Relaxed crystal structures

CsSnAs (P63mc), relaxed in r2SCAN+rVV10:
{"group": "P6_3mc", "cell": {"a": 4.195, "c": 13.88}, "sites": [["Cs", "2b", "1/3", "2/3", 0], ["Sn", "2a", 0, 0, 0.2228], ["As", "2b", "1/3", "2/3", 0.3155]]}

Cs2As3 (Fmmm), relaxed in r2SCAN+rVV10:
{"group": "Fmmm", "cell": {"a": 9.569, "b": 15.511, "c": 10.469}, "sites": [["Cs", "8i", 0, 0, 0.2725], ["Cs", "8f", 0.25, 0.25, 0.25], ["As", "8h", 0, 0.1545, 0], ["As", "16o", 0.2149, 0.0767, 0]]}

CsCdAs (P63/mmc), relaxed in r2SCAN+rVV10:
{"group": "P6_3/mmc", "cell": {"a": 4.552, "c": 11.462}, "sites": [["Cs", "2a", 0, 0, 0], ["Cd", "2d", "1/3", "2/3", 0.75], ["As", "2c", "1/3", "2/3", 0.25]]}

CsZnAs (P63/mmc), relaxed in r2SCAN+rVV10:
{"group": "P6_3/mmc", "cell": {"a": 4.224, "c": 11.673}, "sites": [["Cs", "2a", 0, 0, 0], ["Zn", "2d", "1/3", "2/3", 0.75], ["As", "2c", "1/3", "2/3", 0.25]]}

CsHgAs (P63/mmc), relaxed in r2SCAN+rVV10:
{"group": "P6_3/mmc", "cell": {"a": 4.579, "c": 11.315}, "sites": [["Cs", "2a", 0, 0, 0], ["Hg", "2d", "1/3", "2/3", 0.75], ["As", "2c", "1/3", "2/3", 0.25]]}

CsCdAs (P-6m2), relaxed in r2SCAN+rVV10:
{"group": "P-6m2", "cell": {"a": 4.544, "c": 5.742}, "sites": [["Cs", "1a", 0, 0, 0], ["Cd", "1d", "1/3", "2/3", 0.5], ["As", "1f", "2/3", "1/3", 0.5]]}

CsMgAs (P63/mmc), relaxed in r2SCAN+rVV10:
{"group": "P6_3/mmc", "cell": {"a": 4.491, "c": 11.724}, "sites": [["Cs", "2a", 0, 0, 0], ["Mg", "2d", "1/3", "2/3", 0.75], ["As", "2c", "1/3", "2/3", 0.25]]}

CsLiSnAs2 (I-4m2), relaxed in r2SCAN+rVV10:
{"group": "I-4m2", "cell": {"a": 4.266, "c": 15.24}, "sites": [["Cs", "2a", 0, 0, 0], ["Li", "2c", 0, 0.5, 0.25], ["Sn", "2d", 0, 0.5, 0.75], ["As", "4e", 0, 0, 0.3553]]}

Cs3Ag2SnAs3 (P-62m), relaxed in r2SCAN+rVV10:
{"group": "P-62m", "cell": {"a": 7.771, "c": 5.687}, "sites": [["Cs", "3g", 0.641, 0, 0.5], ["Ag", "2c", "1/3", "2/3", 0], ["Sn", "1a", 0, 0, 0], ["As", "3f", 0.3295, 0, 0]]}

Cs3As (Fm-3m), relaxed in r2SCAN+rVV10:
{"group": "Fm-3m", "cell": {"a": 8.723}, "sites": [["As", "4a", 0, 0, 0], ["Cs", "4b", 0.5, 0.5, 0.5], ["Cs", "8c", 0.25, 0.25, 0.25]]}

Cs2SiAs2 (Ibam), relaxed in r2SCAN+rVV10:
{"group": "Ibam", "cell": {"a": 7.541, "b": 14.45, "c": 6.416}, "sites": [["Cs", "8j", 0.163, 0.3531, 0], ["Si", "4a", 0, 0, 0.25], ["As", "8j", 0.1563, 0.0911, 0]]}
